Relaxed structures from a DFT study of interstitial H near the interface of amorphous HfO2 on amorphous InGa3Zn2O8

They can include metastable forms and reference structures, such as a clean host or a free molecule. Learned potentials proposed many of the starting structures, and made any amorphous part.

A periodic cell (Ga30HHf40In10O160Zn20, charge -1), relaxed in r2SCAN:
261
Lattice="11 0 0 0 11 0 0 0 25.96" pbc="T T T"
Ga 0.874 4.792 0.229
O 0.659 1.296 0.317
Ga 1.851 9.302 0.551
O 4.294 10.971 0.617
O 4.531 5.715 0.68
O 0.676 7.906 0.735
O 10.287 5.77 0.947
O 3.502 8.443 0.897
Zn 4.786 1.875 1
In 9.728 2.429 1.08
O 7.692 9.945 1.304
Zn 7.296 0.842 1.735
O 1.865 5.462 1.686
O 7.189 5.858 1.703
Zn 7.102 7.959 1.78
In 9.788 9.822 1.849
O 1.033 10.32 1.888
Ga 1.405 1.268 2.101
O 3.161 2.003 2.144
O 6.252 2.593 2.112
Ga 4.525 9.761 2.085
Zn 5.782 4.538 2.172
O 0.584 3.019 2.326
Ga 0.539 6.741 2.272
O 9.095 7.768 2.263
O 9.337 0.857 2.452
O 8.879 3.702 2.531
Ga 8.909 5.579 2.53
In 3.489 6.749 2.488
Zn 2.682 3.808 2.705
O 5.257 8.06 2.837
O 5.768 0.04 2.966
O 1.721 7.852 3.134
O 4.269 4.892 3.365
O 3.336 10.152 3.436
O 10.608 5.77 3.55
Zn 4.048 0.985 3.704
Zn 7.602 2.787 3.659
Ga 1.501 9.656 3.728
Ga 0.195 4.039 3.869
O 1.186 0.746 4.018
O 10.337 9.632 3.97
O 8.177 6.059 4.255
In 10.102 0.789 4.518
O 1.928 4.234 4.536
In 9.097 7.939 4.479
Ga 6.76 10.65 4.46
O 7.14 8.882 4.642
Ga 5.487 7.889 4.704
O 8.02 1.004 4.909
O 3.456 6.872 4.867
O 10.242 2.964 5.014
O 6.577 3.58 5.035
O 3.701 1.972 5.245
Ga 3.484 5.029 5.176
Ga 7.223 5.186 5.527
O 1.638 9.316 5.587
O 5.9 6.432 5.704
O 5.897 0.217 5.982
In 1.922 1.24 6.015
Ga 2.77 8.012 6.125
Zn 5.085 2.892 6.156
O 4.59 8.681 6.327
O 9.748 7.908 6.454
O 10.841 0.335 6.551
Zn 0.031 9.324 6.688
Ga 7.478 1.101 6.769
Ga 10.46 3.401 6.792
O 4.094 4.512 6.853
Ga 4.755 10.365 7.118
O 1.093 2.694 7.292
O 7.929 5.192 7.256
O 10.537 5.16 7.264
O 3.053 0.02 7.405
Zn 5.667 7.219 7.41
O 6.326 2.323 7.561
O 9.114 2.311 7.571
Ga 9.132 6.609 7.606
O 2.049 7.436 7.721
O 8.337 10.752 7.794
Ga 9.956 0.628 8.228
Zn 0.948 5.872 8.246
O 7.41 7.64 8.25
O 5.784 10.398 8.635
In 7.709 3.605 8.656
O 0.392 9.84 8.67
Ga 4.225 4.647 8.785
O 4.564 6.633 8.893
Ga 7.463 9.419 8.864
Ga 2.208 10.336 8.901
Zn 1.763 2.642 9.018
Zn 5.473 1.511 9.165
O 3.779 2.849 9.163
O 10.215 6.901 9.207
Ga 2.865 7.385 9.456
O 2.37 5.463 9.605
O 3.473 9.173 9.589
O 6.032 4.594 9.653
O 1.965 0.769 9.995
Ga 10.726 8.682 10.001
O 9.916 1.03 10.079
O 7.189 2.03 10.063
In 6.354 6.642 10.182
O 8.959 9.335 10.153
O 8.878 4.157 10.457
O 6.442 8.831 10.512
O 1.345 7.851 10.615
Ga 9.569 5.876 10.665
Ga 4.881 9.888 10.671
O 4.886 0.711 10.821
O 1.121 3.138 10.767
Ga 8.292 0.913 11.014
Zn 0.494 0.454 11.161
In 3.34 1.994 11.195
O 8.169 6.855 11.222
Ga 1.84 4.804 11.385
Zn 7.164 3.474 11.485
O 3.533 4.028 11.703
O 10.99 5.342 11.697
Ga 7.971 8.789 11.705
O 5.093 6.698 11.87
O 0.099 9.628 11.891
In 10.233 3.139 11.971
O 7.719 10.668 12.245
O 4.507 9.374 12.395
O 8.29 2.106 12.511
Ga 4.737 5.075 12.502
Ga 1.136 8.068 12.497
O 2.117 6.356 12.842
O 2.812 0.97 12.941
O 10.962 1.317 12.855
O 6.239 4.131 12.971
Zn 5.687 8.069 13.185
O 1.313 3.76 13.345
O 10.597 7.43 13.433
O 7.586 8.252 13.412
Zn 10.329 10.419 13.465
Zn 3.442 10.245 13.611
O 9.723 4.19 13.807
Hf 0.252 5.533 13.854
Hf 7.411 0.831 14.065
Hf 1.551 1.985 14.077
O 2.107 8.638 14.085
O 4.296 5.245 14.366
Zn 8.921 7.461 14.534
O 5.713 2.029 14.696
Hf 3.172 6.919 14.693
O 8.892 10.69 14.757
Hf 5.739 4.024 15.007
O 4.918 7.942 14.981
O 0.475 10.757 15.078
O 8.466 2.154 15.344
O 6.099 10.625 15.27
O 1.658 5.675 15.366
O 3.033 2.451 15.51
O 3.277 10.595 15.518
O 7.322 5.086 15.575
O 10.07 5.966 15.617
O 0.415 2.17 15.768
Hf 9.124 4.109 15.783
Hf 9.929 0.851 16.108
Hf 4.584 0.989 16.091
Hf 1.567 9.457 16.118
O 7.935 7.883 16.172
Hf 6.151 8.876 16.397
O 2.692 7.66 16.604
O 10.981 8.12 16.72
O 5.413 3.973 17.013
O 10.953 4.113 17.049
Hf 1.825 2.984 17.147
Hf 0.684 6.216 17.067
O 10.078 10.391 17.52
O 5.973 1.239 17.576
O 5.465 7.223 17.579
O 8.428 4.287 17.706
Hf 9.132 8.496 17.734
Hf 6.84 5.649 17.767
O 9.494 1.827 17.905
O 3.508 1.879 17.903
O 7.484 9.713 17.915
O 4.913 9.762 17.884
O 2.152 10.075 17.884
O 2.184 4.827 18.012
Hf 3.66 8.109 18.416
O 1.041 1.758 18.548
O 8.224 6.86 18.683
Hf 5.282 2.88 18.769
Hf 10.037 3.645 18.881
O 10.733 5.774 18.891
O 1.632 7.51 18.966
Hf 6.398 0.003 19.136
Hf 10.036 0.41 19.268
Hf 2.663 0.486 19.301
O 6.041 4.811 19.391
O 10.104 8.485 19.575
O 3.819 6.503 19.705
O 6.922 2.119 19.754
Hf 1.769 5.622 19.908
O 4.657 0.875 19.98
O 3.171 9.416 20.105
O 8.84 4.521 20.247
O 0.75 10.79 20.17
O 8.308 10.814 20.213
O 0.721 3.892 20.288
O 4.212 3.419 20.424
Hf 9.455 6.488 20.43
O 9.841 2.081 20.474
H 6.432 8.597 20.473
Hf 0.975 8.765 20.499
O 6.037 9.459 20.701
O 2.378 1.597 21.108
Hf 4.739 5.306 21.172
O 0.407 6.781 21.245
Hf 7.624 3.241 21.283
O 8.035 7.705 21.275
Hf 0.563 2.288 21.514
O 2.644 5.545 21.734
Hf 4.234 8.956 21.909
Hf 8.376 9.623 21.881
Hf 4.223 1.98 21.989
O 6.65 4.897 21.955
O 5.301 7.174 22.017
O 10.382 9.452 21.992
O 2.25 8.394 22.174
O 9.143 5.727 22.438
O 6.242 2.104 22.47
O 4.291 10.894 22.47
O 8.689 2.829 22.947
O 4.26 3.949 22.887
Hf 7.263 6.669 22.949
O 0.461 3.482 23.094
Hf 1.602 6.675 23.096
O 0.479 0.919 23.201
O 7.337 8.711 23.469
O 8.815 10.751 23.54
Hf 9.633 4.401 23.902
Hf 10.827 10.123 23.864
O 3.182 1.659 23.964
O 0.309 8.13 23.963
O 4.265 8.891 24.019
Hf 7.106 2.178 24.398
O 5.832 5.94 24.431
O 3.133 6.35 24.358
O 0.314 5.742 24.523
Hf 3.964 10.839 24.542
O 6.088 0.261 24.619
Hf 1.279 2.188 24.632
O 8.519 6.458 24.711
Hf 4.165 4.47 24.787
O 1.899 10.215 24.906
O 8.039 3.876 25.105
Hf 7.554 9.976 25.162
O 5.422 2.957 25.358
O 2.346 3.808 25.437
Hf 10.198 7.32 25.445
Hf 4.668 7.424 25.378
O 10.678 3.458 25.497
O 9.681 9.389 25.553
O 8.198 1.208 25.84
Zn 7.191 5.441 25.823
O 6.346 8.357 25.899

A periodic cell (Ga30HHf40In10O160Zn20, charge +1), relaxed in r2SCAN:
261
Lattice="11 0 0 0 11 0 0 0 25.96" pbc="T T T"
Ga 0.857 4.816 0.226
O 0.63 1.3 0.371
Ga 1.827 9.309 0.551
O 4.527 5.699 0.698
O 4.283 10.96 0.661
O 0.61 7.95 0.772
O 3.481 8.422 0.897
Zn 4.764 1.857 1.012
O 10.257 5.791 0.969
In 9.729 2.413 1.103
O 7.665 9.934 1.332
Zn 7.267 0.827 1.73
O 1.837 5.473 1.701
O 7.185 5.843 1.71
Zn 7.086 7.942 1.807
In 9.768 9.815 1.841
O 1.02 10.316 1.92
Ga 1.397 1.261 2.126
O 6.223 2.585 2.15
Zn 5.743 4.539 2.122
Ga 4.505 9.744 2.096
O 3.152 1.995 2.184
Ga 0.508 6.747 2.281
O 9.068 7.774 2.307
O 0.586 3.007 2.378
O 9.326 0.841 2.482
Ga 8.899 5.563 2.531
In 3.469 6.746 2.452
O 8.881 3.684 2.562
Zn 2.646 3.809 2.712
O 5.235 8.049 2.857
O 5.758 0.03 2.997
O 1.706 7.834 3.157
O 4.25 4.894 3.368
O 3.331 10.134 3.463
O 10.588 5.768 3.57
Zn 4.041 0.971 3.715
Zn 7.565 2.804 3.652
Ga 1.492 9.638 3.731
Ga 0.183 4.044 3.891
O 10.307 9.625 3.989
O 1.171 0.726 4.052
O 8.162 6.046 4.265
In 10.086 0.779 4.515
In 9.075 7.927 4.482
Ga 6.747 10.624 4.476
O 1.916 4.253 4.564
Ga 5.451 7.858 4.714
O 7.111 8.859 4.673
O 8.012 0.967 4.931
O 3.475 6.893 4.874
O 10.25 2.944 5.031
O 6.582 3.554 5.076
Ga 3.477 5.046 5.166
O 3.679 1.934 5.274
Ga 7.215 5.175 5.533
O 1.633 9.319 5.597
O 5.891 6.413 5.721
O 5.879 0.207 5.989
In 1.906 1.191 6.024
Ga 2.771 8.022 6.131
Zn 5.057 2.88 6.16
O 4.589 8.675 6.348
O 9.749 7.881 6.447
O 10.819 0.299 6.548
Zn 0.03 9.292 6.697
Ga 7.452 1.086 6.774
Ga 10.463 3.379 6.802
O 4.077 4.509 6.84
Ga 4.756 10.355 7.137
O 1.065 2.615 7.313
O 10.547 5.129 7.287
O 7.948 5.18 7.25
Zn 5.674 7.214 7.419
O 3.048 10.994 7.416
O 9.093 2.294 7.548
O 6.307 2.314 7.558
Ga 9.129 6.601 7.613
O 2.051 7.438 7.719
O 8.32 10.73 7.778
Ga 9.933 0.615 8.197
O 7.414 7.629 8.243
Zn 0.94 5.883 8.257
In 7.706 3.594 8.64
O 5.789 10.393 8.643
O 0.415 9.814 8.665
Ga 4.217 4.656 8.77
O 4.556 6.637 8.886
Ga 7.463 9.404 8.871
Ga 2.218 10.326 8.927
Zn 1.781 2.634 9.022
Zn 5.453 1.541 9.175
O 3.774 2.871 9.173
O 10.215 6.897 9.197
Ga 2.866 7.386 9.462
O 6.031 4.608 9.588
O 2.369 5.466 9.588
O 3.485 9.17 9.611
O 1.972 0.775 9.989
O 9.922 0.99 10.021
O 7.202 2.013 10.029
Ga 10.741 8.683 10.015
O 8.969 9.303 10.138
In 6.33 6.636 10.199
O 8.879 4.162 10.412
O 6.447 8.825 10.506
O 1.355 7.845 10.615
O 1.079 3.146 10.733
Ga 9.561 5.874 10.657
Ga 4.897 9.905 10.69
O 4.853 0.734 10.803
Ga 8.326 0.921 10.995
Zn 0.496 0.451 11.136
In 3.314 2.001 11.249
O 8.154 6.843 11.209
Ga 1.804 4.796 11.36
Zn 7.162 3.451 11.45
O 3.487 4.042 11.708
O 10.995 5.38 11.675
Ga 7.981 8.77 11.704
O 5.037 6.753 11.85
O 0.108 9.619 11.88
In 10.221 3.17 11.995
O 7.741 10.652 12.194
O 4.588 9.469 12.44
O 8.286 2.114 12.472
Ga 4.666 5.131 12.498
Ga 1.159 8.078 12.515
O 10.873 1.278 12.777
O 6.194 4.179 12.84
O 2.705 0.961 12.946
O 2.131 6.366 12.857
Zn 5.697 8.089 13.204
O 1.212 3.718 13.317
O 10.607 7.448 13.436
O 7.611 8.234 13.422
Zn 10.338 10.408 13.468
O 9.645 4.292 13.745
Zn 3.482 10.296 13.665
Hf 0.265 5.553 13.851
Hf 7.358 0.771 14.015
Hf 1.391 1.92 14.104
O 2.131 8.681 14.09
O 5.625 1.969 14.419
O 4.345 5.27 14.377
Zn 8.904 7.372 14.548
Hf 3.195 6.946 14.721
O 8.893 10.64 14.733
Hf 5.802 3.962 14.876
O 4.919 8 14.982
O 0.539 10.942 15.113
O 8.291 2.107 15.32
O 6.113 10.662 15.295
O 1.676 5.691 15.374
O 2.774 2.367 15.549
O 7.348 5.013 15.499
O 10.972 2.399 15.57
O 10.095 5.931 15.618
O 3.354 10.646 15.585
Hf 9.297 3.942 15.747
Hf 9.817 0.847 16.099
Hf 4.617 1.177 16.054
Hf 1.625 9.549 16.149
O 7.868 7.726 16.256
Hf 6.118 8.946 16.458
O 2.69 7.7 16.624
O 5.171 3.386 16.686
O 10.99 8.158 16.679
O 0.032 4.151 17.104
Hf 0.71 6.261 17.07
Hf 1.809 3.035 17.211
Hf 7.143 5.957 17.391
O 5.451 7.146 17.483
O 10.152 10.44 17.535
O 5.888 1.081 17.63
O 8.552 4.417 17.579
Hf 9.209 8.567 17.755
O 7.536 9.757 17.836
O 9.427 1.885 17.882
O 2.14 10.141 17.918
O 3.437 1.909 17.981
O 2.233 4.852 18.049
O 4.991 9.594 18.067
O 0.939 1.782 18.538
Hf 3.706 8.003 18.464
Hf 5.296 2.783 18.7
O 8.314 6.929 18.681
Hf 10.01 3.683 18.877
O 6.229 4.77 18.899
O 10.754 5.801 18.904
O 1.667 7.518 19.004
Hf 2.668 0.506 19.346
Hf 10.085 0.489 19.26
Hf 6.424 10.902 19.256
H 7.065 4.689 19.413
O 10.163 8.484 19.544
O 3.846 6.413 19.747
O 6.936 2.098 19.773
Hf 1.751 5.632 19.932
O 4.639 0.925 20.013
O 8.682 4.548 20.139
O 3.227 9.414 20.12
O 8.385 10.796 20.134
O 0.774 10.847 20.233
O 0.653 3.93 20.312
O 4.408 3.497 20.414
Hf 9.48 6.491 20.44
O 9.782 2.144 20.509
Hf 0.986 8.802 20.543
O 6.162 9.736 20.982
O 2.38 1.741 21.099
Hf 7.686 3.14 21.338
Hf 4.633 5.326 21.345
O 0.401 6.817 21.279
O 8.079 7.666 21.306
Hf 0.538 2.32 21.552
O 6.626 4.864 21.824
O 2.581 5.525 21.787
Hf 8.144 9.608 21.831
Hf 4.364 9.047 21.879
Hf 4.24 2.004 21.977
O 5.304 7.177 22.049
O 10.298 9.47 21.951
O 2.284 8.417 22.186
O 9.134 5.601 22.39
O 6.256 2.116 22.512
O 4.198 10.967 22.512
O 4.222 3.945 22.933
Hf 7.256 6.619 22.904
O 8.716 2.769 23.031
O 0.467 3.482 23.142
Hf 1.598 6.749 23.116
O 0.444 0.922 23.218
O 7.288 8.631 23.512
O 8.688 10.734 23.515
Hf 10.682 10.14 23.771
Hf 9.622 4.4 23.942
O 3.163 1.701 24.033
O 0.278 8.17 23.973
O 4.309 8.922 24.015
Hf 7.11 2.156 24.447
O 5.817 5.915 24.425
O 3.119 6.341 24.384
O 0.309 5.769 24.547
Hf 3.915 10.857 24.566
O 6.07 0.264 24.677
Hf 1.263 2.17 24.666
O 8.538 6.411 24.667
Hf 4.134 4.444 24.849
O 1.917 10.244 24.942
O 8.011 3.876 25.132
Hf 7.499 9.922 25.166
Hf 4.66 7.429 25.331
O 5.409 2.954 25.414
Hf 10.172 7.337 25.434
O 10.668 3.468 25.538
O 2.322 3.802 25.501
O 9.608 9.385 25.549
Zn 7.18 5.464 25.814
O 8.209 1.22 25.901
O 6.336 8.311 25.95

A periodic cell (Ga30HHf40In10O160Zn20, charge +1), relaxed in r2SCAN:
261
Lattice="11 0 0 0 11 0 0 0 25.96" pbc="T T T"
O 6.26 8.391 0.001
Ga 0.878 4.826 0.187
O 0.673 1.338 0.395
Ga 1.816 9.374 0.554
O 4.531 5.718 0.697
O 4.297 10.976 0.657
O 10.294 5.828 0.935
O 0.481 8.115 0.86
O 3.439 8.443 0.892
Zn 4.797 1.87 1.003
In 9.79 2.427 1.124
O 7.716 9.957 1.293
Zn 7.316 0.845 1.718
O 1.849 5.514 1.655
O 7.184 5.848 1.706
Zn 7.081 7.963 1.777
In 9.809 9.789 1.823
O 1.077 10.378 1.953
O 6.248 2.608 2.139
Zn 5.732 4.553 2.09
Ga 4.517 9.767 2.092
Ga 1.44 1.29 2.152
O 3.189 2.025 2.19
Ga 0.525 6.772 2.266
O 9.017 7.766 2.334
O 0.618 3.038 2.39
O 9.358 0.839 2.473
O 8.912 3.72 2.55
Ga 8.901 5.609 2.537
In 3.481 6.76 2.46
Zn 2.651 3.839 2.706
O 5.237 8.069 2.846
O 5.791 0.048 2.975
O 1.732 7.849 3.147
O 4.257 4.907 3.365
O 3.369 10.154 3.487
Zn 7.578 2.854 3.633
O 10.603 5.798 3.551
Zn 4.077 0.998 3.722
Ga 1.525 9.654 3.737
Ga 0.182 4.073 3.898
O 10.321 9.624 3.974
O 1.189 0.755 4.077
O 8.188 6.037 4.294
In 10.099 0.781 4.511
In 9.062 7.944 4.494
Ga 6.756 10.643 4.471
O 1.919 4.283 4.56
Ga 5.447 7.876 4.711
O 7.102 8.876 4.683
O 8.03 0.97 4.934
O 3.483 6.901 4.874
O 10.251 2.962 5.03
O 6.605 3.551 5.089
Ga 3.489 5.053 5.168
O 3.69 1.973 5.27
Ga 7.217 5.18 5.551
O 1.627 9.312 5.596
O 5.896 6.427 5.714
O 5.874 0.234 5.974
In 1.913 1.245 6.029
Ga 2.765 8.019 6.132
Zn 5.072 2.893 6.174
O 4.58 8.686 6.345
O 9.734 7.901 6.459
O 10.82 0.323 6.556
Zn 0.02 9.312 6.686
Ga 7.461 1.103 6.768
Ga 10.443 3.394 6.804
O 4.089 4.525 6.843
Ga 4.744 10.375 7.115
O 1.059 2.657 7.316
O 10.529 5.145 7.289
O 7.931 5.186 7.277
O 3.036 0.015 7.403
Zn 5.657 7.22 7.414
O 6.315 2.316 7.573
O 9.091 2.306 7.569
Ga 9.115 6.613 7.62
O 2.033 7.431 7.712
O 8.317 10.748 7.783
Ga 9.933 0.618 8.215
O 7.399 7.642 8.238
Zn 0.924 5.879 8.272
O 5.778 10.402 8.619
In 7.692 3.598 8.673
O 0.384 9.832 8.663
Ga 4.21 4.66 8.78
O 4.543 6.645 8.884
Ga 7.443 9.417 8.859
Ga 2.195 10.339 8.907
Zn 1.762 2.66 9.028
Zn 5.463 1.523 9.175
O 3.765 2.865 9.15
O 10.195 6.904 9.209
Ga 2.846 7.388 9.452
O 6.013 4.614 9.602
O 2.358 5.467 9.599
O 3.46 9.174 9.575
O 1.946 0.777 9.983
O 9.91 1.01 10.049
Ga 10.71 8.697 10.013
O 7.176 2.037 10.079
O 8.937 9.333 10.136
In 6.325 6.643 10.185
O 8.859 4.16 10.445
O 6.42 8.832 10.493
O 1.329 7.849 10.601
Ga 9.548 5.875 10.674
Ga 4.86 9.887 10.678
O 4.842 0.71 10.79
O 1.117 3.146 10.766
Ga 8.3 0.92 11.01
Zn 0.488 0.457 11.16
In 3.316 2.002 11.207
O 8.144 6.859 11.2
Ga 1.83 4.814 11.403
Zn 7.193 3.466 11.529
O 3.525 4.034 11.687
O 10.967 5.333 11.689
Ga 7.946 8.796 11.697
O 5.066 6.701 11.858
O 0.074 9.618 11.861
In 10.249 3.142 12.003
O 7.692 10.673 12.217
O 4.498 9.381 12.395
O 8.324 2.101 12.5
Ga 4.721 5.079 12.509
Ga 1.12 8.058 12.494
O 10.964 1.302 12.841
O 2.093 6.343 12.823
O 2.806 0.964 12.94
O 6.218 4.13 12.964
Zn 5.671 8.066 13.189
O 1.277 3.743 13.341
O 10.569 7.425 13.41
O 7.574 8.249 13.399
Zn 10.333 10.405 13.463
Zn 3.435 10.235 13.633
O 9.694 4.196 13.805
Hf 0.226 5.535 13.858
Hf 7.392 0.81 14.069
Hf 1.55 1.969 14.099
O 2.087 8.635 14.067
O 4.271 5.252 14.357
Zn 8.892 7.452 14.546
O 5.703 2.023 14.685
Hf 3.153 6.931 14.699
O 8.883 10.671 14.741
Hf 5.701 4.014 15.017
O 4.893 7.95 14.97
O 0.473 10.763 15.06
O 8.452 2.139 15.332
O 6.087 10.618 15.261
O 1.633 5.683 15.361
O 3.022 2.467 15.513
O 3.26 10.595 15.534
O 7.294 5.066 15.568
O 10.041 5.963 15.609
O 0.411 2.157 15.785
Hf 9.093 4.097 15.783
Hf 9.913 0.844 16.098
Hf 4.579 0.996 16.098
Hf 1.544 9.467 16.146
O 7.895 7.825 16.194
Hf 6.132 8.872 16.41
O 2.663 7.675 16.604
O 10.953 8.117 16.711
O 5.386 3.946 17.009
O 10.925 4.118 17.041
Hf 0.652 6.215 17.058
Hf 1.806 2.982 17.165
O 10.084 10.387 17.513
O 5.924 1.215 17.594
O 5.42 7.21 17.557
O 8.409 4.295 17.713
Hf 6.826 5.681 17.743
Hf 9.107 8.485 17.749
O 9.502 1.844 17.888
O 3.473 1.883 17.913
O 4.911 9.732 17.912
O 7.473 9.705 17.88
O 2.122 10.094 17.908
O 2.139 4.826 18.019
Hf 3.642 8.102 18.425
O 1.006 1.782 18.61
O 8.21 6.849 18.708
Hf 5.284 2.86 18.773
Hf 10.013 3.67 18.871
O 10.708 5.77 18.901
O 1.61 7.529 18.991
Hf 10.076 0.427 19.234
Hf 6.387 10.924 19.187
Hf 2.677 0.493 19.328
O 6.018 4.855 19.361
O 10.102 8.438 19.56
O 6.934 2.058 19.743
O 3.763 6.464 19.684
Hf 1.722 5.627 19.907
O 4.637 0.928 19.993
O 3.249 9.434 20.098
O 8.359 10.817 20.118
O 0.76 10.813 20.22
O 0.665 3.9 20.324
O 8.797 4.51 20.296
O 4.208 3.429 20.416
O 9.768 2.094 20.5
Hf 9.454 6.503 20.458
Hf 0.947 8.779 20.525
H 7.016 5.151 20.888
O 6.139 9.717 20.897
O 2.391 1.619 21.143
Hf 4.641 5.33 21.154
Hf 7.827 2.956 21.265
O 0.385 6.786 21.278
O 8.036 7.66 21.329
Hf 0.571 2.264 21.511
O 2.612 5.529 21.738
O 6.718 4.858 21.781
Hf 8.104 9.616 21.779
Hf 4.383 9.029 21.859
O 10.268 9.434 21.935
Hf 4.256 1.997 21.979
O 5.3 7.132 22.001
O 2.291 8.405 22.13
O 6.316 2.127 22.474
O 9.112 5.722 22.543
O 4.271 10.952 22.512
O 4.321 3.973 22.883
O 8.812 2.682 23.005
Hf 7.25 6.726 23.021
O 0.539 3.445 23.104
Hf 1.628 6.747 23.079
O 0.437 0.916 23.218
O 7.138 8.723 23.45
O 8.663 10.73 23.466
Hf 10.663 10.139 23.737
Hf 9.722 4.318 23.841
O 3.212 1.71 24.005
O 0.364 8.201 23.984
O 4.268 8.905 24.001
Hf 7.135 2.199 24.431
O 5.812 5.947 24.424
O 3.112 6.333 24.38
O 0.3 5.773 24.499
Hf 3.952 10.849 24.555
O 6.101 0.307 24.696
Hf 1.308 2.137 24.662
Hf 4.159 4.456 24.785
O 8.411 6.773 24.806
O 8.013 4.012 24.936
O 1.939 10.319 24.953
Hf 7.504 9.926 25.143
O 5.446 2.991 25.406
Hf 4.617 7.44 25.358
Hf 10.205 7.355 25.405
O 10.684 3.474 25.517
O 2.339 3.807 25.454
O 9.618 9.436 25.49
Zn 7.223 5.511 25.81
O 8.242 1.338 25.902
